Relaxed structures: Fm-3m AcH2(111) on F-43m GaAs(111)B

4 cells of AcH2(111) on 4 of GaAs(111)B, with [1-10] along [10-1]; the film is strained by −4.3% and −4.3% in the plane and +2.1% along its normal. The learned potential PET-MAD placed the film on the substrate, for up to three pairs of terminations. DFT then relaxed up to 6 Å on each side of the interface, with the rest of the substrate held and the rest of the film rigid, and the same atoms of each slab alone.

The interface (16 Ac, 28 As, 28 Ga and 32 H atoms), relaxed in r2SCAN+rVV10:
104
Lattice="7.9899 0 0 -3.9949 6.9194 0 0 0 50.4" pbc="T T F"
As -2.003 5.761 7.407
Ga -2.003 3.704 8.966
Ga -3.782 6.794 8.974
Ga -0.223 6.79 8.976
As 5.984 1.148 9.494
Ga 1.994 3.463 9.849
As 1.994 1.129 10.114
As -0.03 4.619 10.114
As 4.017 4.624 10.117
Ga 5.992 1.155 12.211
Ga 1.997 1.166 12.535
Ga 0.011 4.606 12.535
Ga 3.985 4.607 12.539
As 0 2.307 13.27
As 3.995 2.307 13.27
As -1.998 5.766 13.27
As 1.998 5.766 13.27
Ga 0 2.307 15.716
Ga 3.995 2.307 15.716
Ga -1.998 5.766 15.716
Ga 1.998 5.766 15.716
As 0 0 16.531
As 3.995 0 16.531
As -1.997 3.46 16.531
As 1.997 3.46 16.531
Ga 0 0 18.978
Ga 3.995 0 18.978
Ga -1.997 3.46 18.978
Ga 1.997 3.46 18.978
As 1.998 1.153 19.793
As 5.992 1.153 19.793
As 0 4.613 19.793
As 3.995 4.613 19.793
Ga 1.998 1.153 22.24
Ga 5.992 1.153 22.24
Ga 0 4.613 22.24
Ga 3.995 4.613 22.24
As 0 2.307 23.055
As 3.995 2.307 23.055
As -1.998 5.766 23.055
As 1.998 5.766 23.055
Ga 0.012 2.336 25.489
Ga 1.977 5.74 25.489
Ga -1.975 5.752 25.476
Ga 3.959 2.326 25.579
As -3.992 6.916 26.217
As -1.971 3.473 26.333
As 0 6.888 26.333
As 1.952 3.485 26.426
Ga -3.982 6.91 28.626
Ga -1.631 3.719 28.762
Ga -0.043 6.47 28.762
Ga 1.614 3.679 28.918
As 2.059 1.14 29.395
As 5.938 1.182 29.356
As 4.036 4.562 29.395
Ac 0.015 2.299 31.564
Ac 3.987 2.308 31.64
Ac -2.007 5.769 31.584
Ac 2.01 5.753 31.564
H 3.994 6.918 32.17
H 0.001 4.61 32.398
H 1.968 1.129 32.581
H 6.011 1.14 32.556
H 3.999 4.647 32.581
H 1.981 3.467 32.843
H -1.981 3.467 32.899
H 0 6.899 32.895
H 0 2.272 34.105
H 3.98 2.312 34.129
H -2.045 5.791 34.107
H 2.025 5.779 34.105
Ac 1.996 1.155 35.044
Ac 5.978 1.159 35.022
Ac -0.013 4.617 34.961
Ac 3.991 4.609 35.044
H 3.987 0.001 35.931
H 7.982 0.001 35.931
H 1.989 3.461 35.931
H 5.984 3.461 35.931
H 1.989 1.154 37.549
H 5.984 1.154 37.549
H -0.008 4.614 37.549
H 3.987 4.614 37.549
Ac 3.991 0.001 38.457
Ac 7.986 0.001 38.457
Ac 1.993 3.461 38.457
Ac 5.988 3.461 38.457
H -0.005 2.31 39.387
H 3.99 2.31 39.387
H -2.003 5.77 39.387
H 1.992 5.77 39.387
H 3.983 0.005 40.964
H 7.978 0.005 40.964
H 1.985 3.464 40.964
H 5.98 3.464 40.964
Ac -0.007 2.313 41.834
Ac 3.988 2.313 41.834
Ac -2.005 5.773 41.834
Ac 1.99 5.773 41.834
H 1.991 1.163 42.711
H 5.986 1.163 42.711
H -0.007 4.622 42.711
H 3.988 4.622 42.711

The strained slab of Fm-3m AcH2(111) alone (16 Ac and 32 H atoms), relaxed in r2SCAN+rVV10:
48
Lattice="7.9899 0 0 -3.9949 6.9194 0 0 0 25.6" pbc="T T F"
H 1.994 3.453 6.614
H 5.989 3.453 6.614
H -0.003 6.913 6.614
H 3.992 6.913 6.614
Ac 0.001 2.297 7.655
Ac 3.996 2.297 7.655
Ac -1.997 5.757 7.655
Ac 1.998 5.757 7.655
H 2.003 1.141 8.531
H 5.998 1.141 8.531
H 0.006 4.601 8.531
H 4.001 4.601 8.531
H -0.006 2.301 10.094
H 3.989 2.301 10.094
H -2.004 5.76 10.094
H 1.991 5.76 10.094
Ac 1.999 1.143 11.057
Ac 5.994 1.143 11.057
Ac 0.002 4.603 11.057
Ac 3.996 4.603 11.057
H 1.996 3.451 11.994
H 5.99 3.451 11.994
H -0.002 6.91 11.994
H 3.993 6.91 11.994
H 1.995 1.144 13.613
H 5.99 1.144 13.613
H -0.002 4.604 13.613
H 3.993 4.604 13.613
Ac 1.999 3.451 14.52
Ac 5.994 3.451 14.52
Ac 0.002 6.911 14.52
Ac 3.997 6.911 14.52
H 0.001 2.3 15.45
H 3.996 2.3 15.45
H -1.997 5.76 15.45
H 1.998 5.76 15.45
H 1.991 3.454 17.027
H 5.986 3.454 17.027
H -0.006 6.914 17.027
H 3.989 6.914 17.027
Ac -0.001 2.303 17.897
Ac 3.994 2.303 17.897
Ac -1.999 5.763 17.897
Ac 1.996 5.763 17.897
H 1.997 1.153 18.774
H 5.992 1.153 18.774
H -0.001 4.612 18.774
H 3.994 4.612 18.774

The interface (16 Ac, 28 As, 28 Ga and 32 H atoms), relaxed in r2SCAN+rVV10:
104
Lattice="7.9899 0 0 -3.9949 6.9194 0 0 0 48" pbc="T T F"
Ga 3.992 2.481 7.047
Ga -2.154 5.673 7.048
Ga 2.153 5.671 7.043
As -0.003 0.291 7.131
As -1.746 3.308 7.13
As 1.741 3.31 7.128
As 0 6.915 7.191
Ga 0.002 0.004 9.613
Ga -1.991 3.454 9.612
Ga 1.993 3.455 9.61
Ga 0.003 6.918 9.687
As 1.993 1.155 10.477
As 6.001 1.155 10.478
As 0.002 4.604 10.477
As 3.996 4.611 10.467
Ga 1.998 1.153 12.914
Ga 5.992 1.153 12.914
Ga 0 4.613 12.914
Ga 3.995 4.613 12.914
As 0 2.307 13.729
As 3.995 2.307 13.729
As -1.998 5.766 13.729
As 1.998 5.766 13.729
Ga 0 2.307 16.176
Ga 3.995 2.307 16.176
Ga -1.998 5.766 16.176
Ga 1.998 5.766 16.176
As 0 0 16.991
As 3.995 0 16.991
As -1.997 3.46 16.991
As 1.997 3.46 16.991
Ga 0 0 19.437
Ga 3.995 0 19.437
Ga -1.997 3.46 19.437
Ga 1.997 3.46 19.437
As 1.998 1.153 20.253
As 5.992 1.153 20.253
As 0 4.613 20.253
As 3.995 4.613 20.253
Ga 1.998 1.153 22.699
Ga 5.992 1.153 22.699
Ga 0 4.613 22.699
Ga 3.995 4.613 22.699
As -0.059 2.276 23.516
As 4.049 2.277 23.537
As 1.996 5.833 23.517
As -1.998 5.768 23.562
As 1.938 3.492 25.384
Ga -0.147 2.26 26.024
Ga -2.002 5.782 26.02
Ga 1.971 5.921 26.025
Ga 4.074 2.272 26.058
As 0.007 0.005 27.073
As 3.971 0.005 27.076
As -2.004 3.502 27.077
Ga 2.118 3.439 27.703
H 6.044 1.154 29.232
H 2.043 1.196 29.417
H 0.053 4.613 29.505
H 4.005 4.597 29.453
Ac -1.962 5.774 29.57
Ac -0.001 2.299 29.764
Ac 4.096 2.276 29.779
Ac 2.028 5.82 29.773
H -1.956 3.53 30.759
H 2.043 3.462 30.804
H -3.903 6.9 30.751
H -0.02 6.895 30.762
H -1.956 5.775 32.214
H 0.061 2.324 32.28
H 4.018 2.328 32.306
H 2.043 5.755 32.287
Ac 0.039 0.013 33.269
Ac 4.032 0.01 33.274
Ac -1.956 3.472 33.273
Ac 2.031 3.472 33.308
H 2.034 1.166 34.208
H 6.029 1.166 34.208
H 0.037 4.625 34.208
H 4.032 4.625 34.208
H 0.037 0.012 35.827
H 4.032 0.012 35.827
H -1.961 3.472 35.827
H 2.034 3.472 35.827
Ac 2.036 1.169 36.734
Ac 6.03 1.169 36.734
Ac 0.038 4.629 36.734
Ac 4.033 4.629 36.734
H 0.036 2.323 37.664
H 4.031 2.323 37.664
H -1.962 5.782 37.664
H 2.033 5.782 37.664
H 2.029 1.164 39.241
H 6.024 1.164 39.241
H 0.031 4.624 39.241
H 4.026 4.624 39.241
Ac 0.032 2.322 40.111
Ac 4.027 2.322 40.111
Ac -1.965 5.782 40.111
Ac 2.03 5.782 40.111
H 0.03 0.018 40.988
H 4.025 0.018 40.988
H -1.967 3.477 40.988
H 2.028 3.477 40.988
